Relaxed structures from a DFT study of an adatom of O on free-standing monolayer 1T-HfSe2

They can include metastable forms and reference structures, such as a clean host or a free molecule. Learned potentials proposed many of the starting structures, and made any amorphous part.

A slab (Hf36OSe72, charge -2), relaxed in r2SCAN+rVV10:
109
Lattice="22.5286 0 0 -11.2643 19.5103 0 0 0 19" pbc="T T F"
Se 9.371 1.075 7.148
Se 13.16 1.075 7.148
Se 11.266 4.329 7.125
Se 5.617 7.578 7.148
Se 9.382 7.592 7.125
Se 13.149 7.592 7.126
Se 16.914 7.578 7.149
Se -3.748 10.843 7.131
Se 0.001 10.832 7.131
Se 3.75 10.843 7.13
Se 7.511 10.859 7.148
Se 15.02 10.859 7.149
Se -1.883 14.095 7.131
Se 1.885 14.095 7.131
Se 0.001 17.337 7.13
Se 7.47 4.313 7.168
Se 15.061 4.313 7.169
Se -1.859 7.565 7.182
Se 1.861 7.565 7.182
Se 11.266 10.887 7.169
Se -5.642 14.118 7.183
Se 5.645 14.118 7.183
Se -3.782 17.339 7.182
Se 3.784 17.34 7.183
Se 5.575 1.061 7.275
Se 16.956 1.061 7.276
Se 0.001 4.295 7.319
Se 3.707 4.297 7.274
Se 18.824 4.297 7.276
Se 9.397 14.154 7.276
Se 13.133 14.154 7.276
Se -7.544 17.363 7.319
Se 7.546 17.364 7.319
Se 1.735 1.001 7.664
Se 20.796 1.001 7.665
Se 11.265 17.51 7.667
Hf 9.382 3.244 8.685
Hf 13.149 3.244 8.686
Hf -3.737 6.487 8.745
Hf 3.739 6.488 8.744
Hf 7.5 6.503 8.685
Hf 11.265 6.504 8.671
Hf 15.03 6.503 8.686
Hf -5.629 9.757 8.683
Hf -1.878 9.75 8.701
Hf 1.88 9.75 8.7
Hf 5.631 9.757 8.683
Hf 9.384 9.766 8.686
Hf 13.147 9.766 8.687
Hf -7.515 13.031 8.745
Hf -3.759 13.009 8.701
Hf 0.001 13.007 8.677
Hf 3.761 13.008 8.701
Hf 7.517 13.031 8.745
Hf -1.88 16.264 8.7
Hf 1.882 16.264 8.701
Hf -3.776 19.505 8.744
Hf 0.001 19.508 8.683
Hf 3.778 19.505 8.745
Hf 5.613 3.241 8.797
Hf 16.918 3.241 8.798
Hf 0.001 6.49 8.798
Hf 11.265 13.031 8.799
Hf -5.643 16.267 8.798
Hf 5.645 16.266 8.799
Hf -1.85 3.219 8.949
Hf 1.853 3.219 8.947
Hf -9.401 16.299 8.95
Hf 9.403 16.299 8.949
Hf -7.55 19.505 8.948
Hf 7.551 19.505 8.949
Hf 0.001 0.001 10.096
Se 11.265 2.17 10.241
Se 9.397 5.425 10.233
Se 13.134 5.425 10.233
Se 7.512 8.671 10.241
Se 11.265 8.662 10.233
Se 15.019 8.671 10.242
Se -1.866 11.929 10.244
Se 1.868 11.929 10.244
Se 0.001 15.163 10.244
Se 7.556 2.175 10.295
Se 14.974 2.175 10.297
Se 5.661 5.457 10.295
Se 16.869 5.457 10.297
Se -3.763 8.709 10.26
Se 0.001 8.729 10.281
Se 3.765 8.708 10.259
Se -5.604 11.897 10.26
Se 5.606 11.897 10.26
Se 9.37 11.881 10.297
Se 13.16 11.881 10.297
Se -3.704 15.147 10.281
Se 3.706 15.147 10.281
Se -1.84 18.417 10.259
Se 1.842 18.416 10.26
Se -1.912 5.553 10.384
Se 1.915 5.553 10.383
Se -7.411 15.078 10.385
Se 7.413 15.077 10.384
Se -5.497 18.392 10.384
Se 5.499 18.392 10.384
Se 3.831 2.212 10.466
Se 18.7 2.212 10.467
Se 11.265 15.089 10.467
Se 0.002 2.645 10.688
Se -8.973 18.19 10.689
Se 8.975 18.189 10.689
O 0 -0.001 11.875

A slab (Hf36OSe72), relaxed in r2SCAN+rVV10:
109
Lattice="22.5286 0 0 -11.2643 19.5103 0 0 0 19" pbc="T T F"
Se 11.363 17.33 7.513
Se 5.622 1.075 7.634
Se 9.401 1.075 7.646
Se 7.508 4.333 7.637
Se 9.385 7.589 7.641
Se 7.509 10.842 7.64
Se 11.27 10.836 7.629
Se -5.6 14.079 7.65
Se 5.623 14.073 7.647
Se 9.405 14.096 7.588
Se 13.17 14.065 7.607
Se -7.468 17.35 7.617
Se -3.73 17.336 7.644
Se 7.47 17.261 7.554
Se 1.806 1.052 7.671
Se 13.19 1.084 7.695
Se 3.733 4.328 7.667
Se 11.271 4.337 7.659
Se 15.005 4.378 7.712
Se 1.841 7.565 7.729
Se 5.614 7.586 7.659
Se 13.144 7.602 7.668
Se -3.723 10.816 7.712
Se -0.005 10.817 7.716
Se 3.742 10.827 7.679
Se 15.046 10.822 7.666
Se -1.857 14.08 7.676
Se 1.882 14.086 7.679
Se 0.021 17.341 7.664
Se 3.763 17.375 7.681
Se 20.612 1.263 7.84
Se -1.885 7.553 7.796
Se 16.941 7.562 7.756
Se 17.053 1.117 7.909
Se -0.163 4.262 7.926
Se 18.858 4.27 7.977
Hf -9.35 16.247 9.124
Hf 9.451 16.325 9.11
Hf 3.737 0.009 9.189
Hf 1.835 3.229 9.224
Hf 5.604 3.241 9.195
Hf 9.36 3.25 9.191
Hf 3.749 6.488 9.239
Hf 7.499 6.5 9.194
Hf 11.243 6.512 9.215
Hf 5.631 9.754 9.215
Hf 9.382 9.761 9.193
Hf 13.135 9.782 9.215
Hf -7.488 13.006 9.192
Hf -3.737 13.004 9.231
Hf 0.015 13.001 9.248
Hf 3.76 12.986 9.228
Hf 7.535 13.018 9.176
Hf 11.267 13.018 9.154
Hf 5.626 16.22 9.203
Hf -5.616 16.262 9.195
Hf -1.868 16.255 9.221
Hf 1.888 16.259 9.228
Hf 7.705 19.252 9.226
Hf 11.173 19.389 9.219
Hf -3.754 19.508 9.197
Hf 0.013 19.504 9.213
Hf 13.09 3.248 9.257
Hf 16.778 3.34 9.278
Hf 0.008 6.444 9.346
Hf 14.982 6.564 9.262
Hf -1.853 9.745 9.315
Hf 1.874 9.73 9.268
Hf -5.612 9.765 9.256
Hf 3.793 19.508 9.292
Hf -3.73 6.513 9.386
Hf 20.522 3.104 9.822
O 9.485 18.282 9.81
Se 7.513 2.16 10.749
Se 9.406 11.943 10.735
Se 13.133 11.956 10.745
Se -7.51 15.182 10.732
Se 7.599 15.222 10.707
Se 11.259 15.218 10.693
Se -9.42 18.376 10.737
Se -5.638 18.423 10.746
Se 3.796 2.134 10.766
Se 11.235 2.161 10.78
Se 14.942 2.163 10.835
Se 1.929 5.382 10.838
Se 5.649 5.403 10.764
Se 9.374 5.417 10.757
Se 13.103 5.438 10.79
Se 3.785 8.665 10.795
Se 7.522 8.671 10.755
Se 11.254 8.688 10.76
Se 14.995 8.714 10.806
Se -5.635 11.949 10.787
Se 1.899 11.932 10.803
Se 5.672 11.936 10.76
Se -1.869 11.952 10.819
Se -3.749 15.186 10.772
Se 0.012 15.185 10.787
Se 3.776 15.17 10.777
Se -1.876 18.432 10.764
Se 1.877 18.419 10.8
Se 5.688 18.362 10.785
Se 0.204 2.027 10.897
Se 16.814 5.515 10.9
Se -3.765 8.726 10.879
Se 0.031 8.698 10.864
Se -1.834 5.527 11.012
Se 19.643 1.053 11.473
Se 18.351 3.025 11.487

A slab (Hf36OSe72), relaxed in HSE06:
109
Lattice="22.623 0 0 -11.3115 19.5921 0 0 0 19" pbc="T T F"
Se 7.494 17.335 7.549
Se 11.413 17.4 7.507
Se 5.643 1.079 7.635
Se 9.437 1.078 7.648
Se 7.535 4.35 7.637
Se 9.421 7.619 7.638
Se 7.536 10.884 7.633
Se 11.314 10.88 7.624
Se 5.642 14.131 7.639
Se 13.225 14.123 7.603
Se 9.441 14.157 7.578
Se -7.5 17.421 7.618
Se -3.748 17.408 7.647
Se 1.81 1.058 7.67
Se 13.242 1.089 7.696
Se 3.742 4.345 7.671
Se 11.314 4.354 7.659
Se 15.063 4.398 7.713
Se 1.844 7.594 7.734
Se 5.633 7.615 7.659
Se 13.196 7.634 7.668
Se -3.742 10.861 7.715
Se -0.01 10.861 7.719
Se 3.752 10.87 7.677
Se 15.107 10.867 7.667
Se -5.626 14.138 7.653
Se -1.868 14.138 7.679
Se 1.885 14.145 7.678
Se 0.016 17.413 7.665
Se 3.775 17.448 7.68
Se 20.692 1.274 7.847
Se -1.896 7.583 7.802
Se 17.009 7.594 7.759
Se 17.125 1.123 7.913
Se -0.175 4.276 7.941
Se 18.937 4.286 7.984
Hf 11.31 13.073 9.146
Hf -9.39 16.313 9.126
Hf 9.489 16.397 9.097
Hf 3.747 0.008 9.188
Hf 1.837 3.238 9.232
Hf 5.623 3.253 9.197
Hf 9.395 3.263 9.193
Hf 3.76 6.513 9.243
Hf 7.526 6.527 9.194
Hf 11.286 6.539 9.215
Hf 5.652 9.793 9.213
Hf 9.418 9.802 9.188
Hf 13.187 9.823 9.213
Hf 3.772 13.038 9.224
Hf -7.523 13.06 9.193
Hf -3.755 13.058 9.237
Hf 7.564 13.072 9.166
Hf -5.642 16.33 9.199
Hf -1.879 16.323 9.225
Hf 1.892 16.326 9.228
Hf 5.646 16.285 9.201
Hf 7.739 19.33 9.23
Hf 11.212 19.468 9.21
Hf -3.774 19.589 9.2
Hf 0.008 19.586 9.216
Hf 13.141 3.262 9.258
Hf 16.845 3.355 9.283
Hf 15.04 6.593 9.266
Hf -5.639 9.805 9.26
Hf -1.865 9.785 9.319
Hf 1.879 9.77 9.271
Hf 0.012 13.055 9.251
Hf 3.805 19.589 9.29
Hf -3.753 6.539 9.392
Hf 0.003 6.471 9.356
Hf 20.609 3.124 9.837
O 9.518 18.36 9.792
Se 9.441 11.994 10.729
Se 13.181 12.007 10.744
Se -7.545 15.244 10.736
Se 7.63 15.284 10.7
Se 11.3 15.281 10.688
Se -9.465 18.451 10.734
Se -5.667 18.5 10.749
Se 3.807 2.14 10.769
Se 7.541 2.169 10.753
Se 11.278 2.17 10.782
Se 15.001 2.172 10.836
Se 1.936 5.403 10.845
Se 5.67 5.425 10.767
Se 9.41 5.44 10.759
Se 13.154 5.461 10.793
Se 3.799 8.702 10.797
Se 7.551 8.708 10.754
Se 11.296 8.726 10.759
Se 15.052 8.753 10.809
Se -5.663 11.998 10.792
Se -1.879 12.002 10.824
Se 1.905 11.982 10.804
Se 5.695 11.987 10.755
Se -3.767 15.25 10.778
Se 0.011 15.249 10.79
Se 3.788 15.231 10.776
Se 5.712 18.434 10.783
Se -1.886 18.509 10.768
Se 1.884 18.495 10.801
Se 0.201 2.021 10.901
Se 16.88 5.537 10.904
Se 0.029 8.736 10.87
Se -3.785 8.763 10.885
Se -1.847 5.556 11.025
Se 19.715 1.08 11.483
Se 18.43 3.045 11.493

A slab (Hf36OSe72), relaxed in HSE06:
109
Lattice="22.623 0 0 -11.3115 19.5921 0 0 0 19" pbc="T T F"
Se 7.541 17.417 7.147
Se 1.955 1.13 7.176
Se 5.673 1.099 7.247
Se 13.177 1.1 7.245
Se 16.895 1.131 7.17
Se 20.737 1.085 7.151
Se 0.011 4.363 7.208
Se 3.788 4.365 7.247
Se 15.062 4.366 7.245
Se 18.841 4.363 7.206
Se -1.886 7.624 7.224
Se 1.895 7.62 7.239
Se 16.956 7.62 7.239
Se -3.774 10.884 7.234
Se 0.001 10.884 7.233
Se 3.774 10.875 7.238
Se 7.54 10.863 7.244
Se 11.311 10.863 7.244
Se 15.077 10.876 7.238
Se -5.652 14.149 7.224
Se 1.88 14.148 7.223
Se 5.652 14.135 7.205
Se 9.426 14.068 7.169
Se 13.199 14.136 7.206
Se -1.886 14.153 7.234
Se -7.528 17.422 7.208
Se -3.766 17.425 7.239
Se -0.007 17.425 7.239
Se 3.755 17.421 7.206
Se 11.308 17.417 7.15
Se 9.425 1.099 7.261
Se 7.547 4.358 7.272
Se 11.303 4.358 7.272
Se 5.664 7.614 7.26
Se 9.425 7.611 7.271
Se 13.187 7.614 7.261
Hf 0.061 0.036 8.65
Hf 18.787 0.036 8.646
Hf 9.424 16.252 8.645
Hf -1.885 3.261 8.742
Hf 5.659 16.33 8.74
Hf 13.192 16.33 8.741
Hf 7.542 0.002 8.811
Hf 11.307 0.002 8.811
Hf 1.887 3.277 8.786
Hf 5.657 3.267 8.819
Hf 9.426 3.267 8.835
Hf 13.196 3.267 8.818
Hf 16.966 3.276 8.782
Hf -3.77 6.53 8.778
Hf -0.003 6.531 8.779
Hf 3.771 6.532 8.811
Hf 7.541 6.531 8.834
Hf 11.31 6.531 8.834
Hf 15.079 6.532 8.81
Hf -5.657 9.796 8.796
Hf -1.887 9.797 8.789
Hf 1.884 9.796 8.795
Hf 5.655 9.793 8.809
Hf 9.426 9.796 8.817
Hf 13.196 9.794 8.81
Hf -7.541 13.064 8.778
Hf -3.771 13.061 8.789
Hf -0.002 13.061 8.789
Hf 3.768 13.064 8.776
Hf 7.529 13.053 8.782
Hf 11.319 13.055 8.781
Hf -5.657 16.325 8.779
Hf -1.886 16.328 8.796
Hf 1.885 16.325 8.778
Hf -7.532 19.589 8.786
Hf 3.757 19.588 8.783
Se 9.426 18.505 10.188
Se -0.015 2.142 10.287
Se 18.865 2.14 10.285
Se 3.755 2.169 10.35
Se 15.095 2.169 10.347
Se -1.886 5.421 10.322
Se 1.872 5.437 10.35
Se 16.979 5.436 10.348
Se -3.768 8.702 10.345
Se -0.004 8.702 10.345
Se -5.66 11.98 10.345
Se -1.886 11.974 10.347
Se 1.889 11.98 10.344
Se 5.654 11.988 10.348
Se 9.425 11.99 10.346
Se 13.196 11.988 10.348
Se -7.561 15.249 10.322
Se -3.778 15.239 10.346
Se 0.007 15.239 10.345
Se 3.788 15.249 10.32
Se 7.565 15.269 10.284
Se 11.285 15.269 10.284
Se -9.465 18.509 10.287
Se -5.668 18.496 10.35
Se 1.896 18.496 10.349
Se 5.694 18.511 10.284
Se 7.535 2.171 10.38
Se 11.316 2.171 10.38
Se 5.646 5.442 10.38
Se 9.425 5.443 10.393
Se 13.204 5.442 10.38
Se 3.764 8.713 10.364
Se 7.537 8.716 10.379
Se 11.314 8.716 10.379
Se 15.087 8.712 10.364
Se -1.886 18.497 10.365
O 9.426 18.505 11.853

A slab (Hf36OSe72, charge -1, net moment 1 μB), relaxed in HSE06:
109
Lattice="22.623 0 0 -11.3115 19.5921 0 0 0 19" pbc="T T F"
Se -1.899 7.613 7.694
Se 1.896 7.613 7.694
Se 5.67 7.596 7.725
Se 9.423 7.57 7.736
Se 13.197 7.57 7.736
Se 16.95 7.596 7.725
Se 11.31 10.842 7.712
Se -3.784 10.887 7.684
Se -0.001 10.895 7.666
Se 3.781 10.888 7.684
Se 7.546 10.855 7.697
Se 15.074 10.855 7.697
Se 9.423 14.112 7.732
Se 13.197 14.111 7.731
Se -5.665 14.159 7.721
Se -1.893 14.168 7.704
Se 1.89 14.168 7.704
Se 5.662 14.16 7.721
Se 9.409 1.074 7.795
Se 13.211 1.074 7.795
Se -0.002 4.316 7.82
Se 3.768 4.336 7.813
Se 7.511 4.307 7.803
Se 11.31 4.313 7.771
Se 15.108 4.308 7.802
Se 18.852 4.336 7.812
Se -7.561 17.437 7.821
Se -3.79 17.425 7.768
Se -0.001 17.424 7.752
Se 3.787 17.425 7.767
Se 7.558 17.437 7.822
Se 5.599 1.073 7.861
Se 17.021 1.073 7.861
Se 11.31 17.388 7.873
Se 1.765 1.056 8.062
Se 20.856 1.056 8.063
Hf -1.889 9.806 9.23
Hf 1.886 9.806 9.23
Hf -0.001 13.062 9.241
Hf 7.541 6.516 9.316
Hf 11.31 6.506 9.314
Hf 15.079 6.516 9.316
Hf -3.78 6.553 9.297
Hf -0.001 6.571 9.253
Hf 3.777 6.553 9.297
Hf 5.656 9.783 9.255
Hf 9.424 9.761 9.271
Hf 13.196 9.761 9.271
Hf 16.964 9.783 9.255
Hf 7.535 13.023 9.271
Hf 11.31 13.006 9.283
Hf 15.085 13.022 9.271
Hf -3.773 13.051 9.253
Hf 3.77 13.051 9.253
Hf 9.427 16.25 9.336
Hf 13.193 16.249 9.335
Hf -5.666 16.3 9.327
Hf -1.89 16.319 9.298
Hf 1.887 16.319 9.298
Hf 5.663 16.3 9.327
Hf -0.001 19.578 9.335
Hf 9.427 3.249 9.351
Hf 13.193 3.248 9.351
Hf 1.931 3.335 9.407
Hf 5.667 3.255 9.419
Hf 16.953 3.255 9.418
Hf 20.689 3.335 9.406
Hf -3.786 19.573 9.361
Hf 3.783 19.573 9.36
Hf -7.563 19.565 9.461
Hf 7.56 19.565 9.461
Hf 11.311 19.425 9.76
Se -3.763 8.743 10.827
Se 3.76 8.744 10.827
Se 7.531 8.704 10.839
Se 15.089 8.704 10.839
Se -0.001 8.751 10.798
Se -5.64 11.946 10.82
Se 5.637 11.946 10.82
Se 9.417 11.925 10.833
Se 13.203 11.925 10.833
Se -1.881 11.969 10.801
Se 1.878 11.969 10.801
Se -3.759 15.2 10.849
Se -0.001 15.211 10.84
Se 3.756 15.201 10.849
Se 7.55 2.156 10.943
Se 11.31 2.153 10.905
Se 15.07 2.156 10.942
Se 9.423 5.435 10.886
Se 13.197 5.435 10.886
Se 5.648 5.472 10.898
Se 16.972 5.472 10.897
Se -1.893 5.59 10.896
Se 1.89 5.591 10.896
Se 11.31 8.691 10.85
Se -7.51 15.144 10.875
Se 7.507 15.145 10.875
Se 11.31 15.129 10.886
Se -5.625 18.449 10.941
Se 5.623 18.45 10.94
Se -1.879 18.471 10.889
Se 1.876 18.471 10.889
Se 3.752 2.188 10.986
Se 18.867 2.188 10.986
O 0.002 1.189 11.095
Se -9.297 18.275 11.053
Se 9.295 18.276 11.053
Se -0.002 2.964 11.334

A slab (Hf36OSe72, charge -2), relaxed in HSE06:
109
Lattice="22.623 0 0 -11.3115 19.5921 0 0 0 19" pbc="T T F"
Se 9.409 1.079 7.104
Se 13.215 1.079 7.103
Se 7.5 4.33 7.126
Se 11.312 4.346 7.08
Se 15.123 4.33 7.125
Se -1.867 7.594 7.138
Se 1.868 7.594 7.138
Se 5.639 7.609 7.104
Se 9.42 7.623 7.08
Se 13.204 7.623 7.08
Se 16.985 7.609 7.103
Se -3.765 10.888 7.082
Se 0.001 10.877 7.082
Se 3.766 10.888 7.082
Se 7.542 10.905 7.103
Se 11.312 10.932 7.125
Se 15.082 10.905 7.103
Se -5.669 14.179 7.138
Se -1.892 14.154 7.082
Se 1.893 14.154 7.081
Se 5.67 14.178 7.137
Se -3.801 17.413 7.138
Se 0 17.41 7.082
Se 3.802 17.413 7.137
Se 5.596 1.065 7.238
Se 17.029 1.065 7.237
Se 3.72 4.313 7.238
Se 18.904 4.313 7.237
Se 9.437 14.215 7.237
Se 13.187 14.215 7.237
Se 0.001 4.308 7.285
Se -7.581 17.439 7.285
Se 7.582 17.439 7.285
Se 1.739 1.004 7.642
Se 20.885 1.004 7.642
Se 11.312 17.585 7.642
Hf 9.42 3.257 8.643
Hf 13.204 3.257 8.643
Hf 7.531 6.53 8.643
Hf 11.312 6.531 8.626
Hf 15.093 6.53 8.642
Hf -5.653 9.798 8.637
Hf 5.654 9.798 8.637
Hf 9.423 9.806 8.642
Hf 13.201 9.806 8.643
Hf 0 13.062 8.627
Hf 0.001 19.589 8.637
Hf -3.752 6.514 8.703
Hf 3.753 6.514 8.704
Hf -1.886 9.79 8.653
Hf 1.887 9.79 8.653
Hf -7.547 13.086 8.703
Hf -3.776 13.063 8.653
Hf 3.777 13.063 8.652
Hf 7.547 13.086 8.703
Hf -1.889 16.331 8.653
Hf 1.89 16.331 8.653
Hf -3.793 19.586 8.704
Hf 3.795 19.586 8.703
Hf 5.637 3.255 8.758
Hf 16.987 3.255 8.757
Hf 0.001 6.514 8.758
Hf 11.312 13.084 8.757
Hf -5.67 16.335 8.758
Hf 5.67 16.335 8.757
Hf -1.86 3.229 8.916
Hf 1.861 3.229 8.917
Hf -9.445 16.367 8.917
Hf 9.446 16.367 8.916
Hf -7.585 19.59 8.916
Hf 7.586 19.59 8.916
Hf 0 0.001 10.154
Se 11.312 2.178 10.198
Se 9.436 5.448 10.19
Se 13.188 5.448 10.19
Se -3.779 8.747 10.215
Se 3.78 8.747 10.215
Se 7.542 8.708 10.198
Se 11.312 8.697 10.19
Se 15.082 8.708 10.197
Se 0 8.767 10.236
Se -5.626 11.946 10.215
Se 5.627 11.946 10.215
Se -1.874 11.979 10.196
Se 1.875 11.98 10.196
Se -3.719 15.209 10.236
Se 0.001 15.226 10.196
Se 3.72 15.209 10.236
Se -1.847 18.492 10.215
Se 1.848 18.492 10.215
Se 7.59 2.183 10.256
Se 15.034 2.183 10.255
Se 5.686 5.481 10.256
Se 16.938 5.481 10.255
Se -1.922 5.58 10.345
Se 1.923 5.58 10.346
Se 9.408 11.929 10.255
Se 13.216 11.929 10.255
Se -7.44 15.138 10.345
Se 7.441 15.138 10.345
Se -5.518 18.467 10.345
Se 5.519 18.467 10.345
Se 3.852 2.224 10.434
Se 18.772 2.224 10.433
Se 11.312 15.145 10.433
Se 0 2.669 10.669
Se -9 18.258 10.668
Se 9.001 18.258 10.668
O 0 -0.001 11.92

A slab (Hf36OSe72), relaxed in rev-vdW-DF2:
109
Lattice="22.4991 0 0 -11.2495 19.4848 0 0 0 19" pbc="T T F"
Se 1.989 1.148 7.464
Se 5.663 1.099 7.603
Se 20.523 1.107 7.583
Se 0.005 4.354 7.602
Se 3.783 4.355 7.603
Se 7.539 4.353 7.645
Se 1.88 7.593 7.642
Se 11.22 17.221 7.583
Se -7.476 17.313 7.602
Se -3.734 17.316 7.642
Se 9.394 1.092 7.656
Se 13.139 1.088 7.7
Se 11.283 4.341 7.693
Se 15.031 4.315 7.724
Se 18.717 4.331 7.685
Se -1.899 7.578 7.667
Se 5.643 7.589 7.655
Se 9.402 7.601 7.692
Se 13.141 7.587 7.716
Se 16.87 7.575 7.709
Se -3.763 10.817 7.685
Se -0.01 10.823 7.669
Se 3.757 10.837 7.675
Se 7.512 10.835 7.699
Se 14.995 10.823 7.709
Se 11.253 10.86 7.723
Se 13.109 14.044 7.685
Se -5.636 14.052 7.667
Se -1.881 14.065 7.669
Se 1.875 14.073 7.692
Se 5.621 14.091 7.726
Se 0.014 17.32 7.676
Se 3.764 17.308 7.726
Se 16.97 1.017 7.806
Se 9.366 14.188 7.805
Se 7.491 17.315 7.833
Hf 0.124 0.072 8.874
Hf 3.812 0.002 9.157
Hf 7.542 0.007 9.206
Hf -1.851 3.225 9.166
Hf 1.909 3.3 9.156
Hf 5.641 3.256 9.187
Hf 9.387 3.257 9.238
Hf -0.004 6.498 9.205
Hf 3.777 6.529 9.206
Hf 7.514 6.501 9.238
Hf 1.869 9.738 9.232
Hf 0.003 12.992 9.246
Hf -5.624 16.232 9.205
Hf -1.882 16.235 9.233
Hf -9.384 16.269 9.165
Hf 15.04 0.004 9.281
Hf 13.132 3.244 9.285
Hf 16.89 3.221 9.302
Hf -3.739 6.482 9.276
Hf 11.266 6.505 9.276
Hf 15.015 6.49 9.292
Hf -1.879 9.744 9.251
Hf 16.871 9.74 9.283
Hf 5.639 9.771 9.252
Hf 9.376 9.75 9.285
Hf 13.128 9.758 9.291
Hf -7.505 13.005 9.275
Hf -3.75 12.985 9.251
Hf 3.746 12.974 9.275
Hf 7.523 13.023 9.279
Hf 11.235 13.016 9.301
Hf 1.859 16.242 9.276
Hf 5.581 16.213 9.348
Hf 0.032 19.483 9.253
Hf 9.367 16.385 9.481
Hf 7.625 19.404 9.482
O 9.672 18.574 9.845
Se 0.042 2.069 10.657
Se 3.756 2.168 10.731
Se -9.437 18.487 10.657
Se 7.495 2.167 10.785
Se 11.245 2.164 10.832
Se -1.838 5.383 10.79
Se 1.878 5.387 10.763
Se 5.624 5.408 10.785
Se 9.368 5.409 10.825
Se 0.006 8.645 10.805
Se 3.741 8.641 10.806
Se -3.738 8.655 10.84
Se 7.496 8.657 10.831
Se -5.623 11.92 10.84
Se -1.882 11.904 10.823
Se 1.856 11.891 10.828
Se 5.604 11.88 10.847
Se -0.024 15.146 10.828
Se -7.507 15.201 10.79
Se -3.76 15.168 10.806
Se -5.645 18.418 10.763
Se -1.896 18.404 10.806
Se 1.841 18.398 10.847
Se 15.007 2.164 10.869
Se 18.841 2.183 10.869
Se 13.127 5.413 10.857
Se 16.892 5.405 10.866
Se 11.251 8.662 10.857
Se 15.005 8.663 10.863
Se 9.378 11.914 10.869
Se 13.127 11.927 10.865
Se 3.702 15.127 10.879
Se 7.435 15.075 10.922
Se 11.311 15.225 10.868
Se 5.523 18.386 10.922
Se 8.898 18.127 11.536

A slab (Hf36OSe72, charge -2), relaxed in rev-vdW-DF2:
109
Lattice="22.4991 0 0 -11.2495 19.4848 0 0 0 19" pbc="T T F"
Se 9.355 1.068 7.138
Se 13.142 1.068 7.138
Se 11.248 4.321 7.109
Se 5.603 7.567 7.137
Se 9.366 7.581 7.109
Se 13.131 7.581 7.11
Se 16.894 7.567 7.139
Se -3.744 10.829 7.123
Se -0.001 10.815 7.125
Se 3.741 10.829 7.123
Se 7.496 10.847 7.138
Se 15 10.847 7.139
Se -1.884 14.076 7.125
Se 1.881 14.076 7.125
Se -0.001 17.31 7.123
Se 7.453 4.303 7.154
Se 15.043 4.303 7.155
Se -1.855 7.551 7.179
Se 1.852 7.551 7.178
Se 11.248 10.877 7.156
Se -5.638 14.103 7.179
Se 5.635 14.103 7.179
Se -3.784 17.313 7.179
Se 3.781 17.313 7.179
Se 5.561 1.055 7.27
Se 16.935 1.055 7.271
Se -0.002 4.286 7.319
Se 3.694 4.288 7.27
Se 18.802 4.288 7.271
Se 9.382 14.139 7.271
Se 13.115 14.139 7.272
Se -7.538 17.34 7.32
Se 7.535 17.34 7.32
Se 1.722 0.994 7.664
Se 20.774 0.994 7.665
Se 11.248 17.495 7.667
Hf 9.367 3.237 8.686
Hf 13.129 3.237 8.687
Hf 7.487 6.493 8.686
Hf 11.248 6.494 8.673
Hf 15.009 6.493 8.687
Hf -5.624 9.743 8.691
Hf -1.879 9.736 8.713
Hf 1.876 9.736 8.713
Hf 5.621 9.743 8.69
Hf 9.368 9.752 8.687
Hf 13.128 9.752 8.688
Hf -3.757 12.989 8.714
Hf -0.001 12.989 8.685
Hf 3.755 12.989 8.713
Hf -1.88 16.241 8.713
Hf 1.877 16.241 8.713
Hf -0.001 19.481 8.69
Hf 5.604 3.235 8.806
Hf 16.893 3.236 8.808
Hf -3.732 6.477 8.755
Hf -0.001 6.48 8.818
Hf 3.73 6.477 8.754
Hf -7.507 13.014 8.756
Hf 7.504 13.014 8.755
Hf 11.248 13.012 8.808
Hf -5.638 16.244 8.819
Hf 5.635 16.243 8.819
Hf -3.776 19.476 8.755
Hf 3.773 19.476 8.755
Hf -1.85 3.213 8.965
Hf 1.848 3.214 8.964
Hf -9.391 16.276 8.966
Hf 9.389 16.276 8.966
Hf -7.543 19.478 8.964
Hf 7.539 19.478 8.965
Hf -0.002 0 10.092
Se 7.546 2.172 10.32
Se 11.248 2.168 10.262
Se 14.95 2.172 10.321
Se 5.654 5.449 10.32
Se 9.382 5.417 10.251
Se 13.114 5.417 10.251
Se 16.842 5.449 10.321
Se 11.248 8.649 10.252
Se -3.762 8.697 10.288
Se -0.001 8.718 10.313
Se 3.759 8.697 10.287
Se 7.501 8.657 10.262
Se 14.995 8.657 10.263
Se -5.599 11.879 10.288
Se -1.865 11.913 10.273
Se 1.862 11.913 10.273
Se 5.596 11.878 10.287
Se 9.356 11.861 10.321
Se 13.14 11.861 10.321
Se -3.7 15.124 10.314
Se -0.001 15.141 10.273
Se 3.697 15.124 10.314
Se -1.838 18.392 10.287
Se 1.835 18.392 10.287
Se -1.915 5.548 10.42
Se 1.913 5.548 10.419
Se -7.402 15.052 10.42
Se 7.399 15.052 10.42
Se -5.488 18.367 10.42
Se 5.485 18.367 10.42
Se 3.825 2.208 10.497
Se 18.672 2.208 10.498
Se 11.248 15.067 10.499
Se -0.001 2.649 10.726
Se -8.956 18.16 10.726
Se 8.953 18.159 10.726
O 0 -0.001 11.891
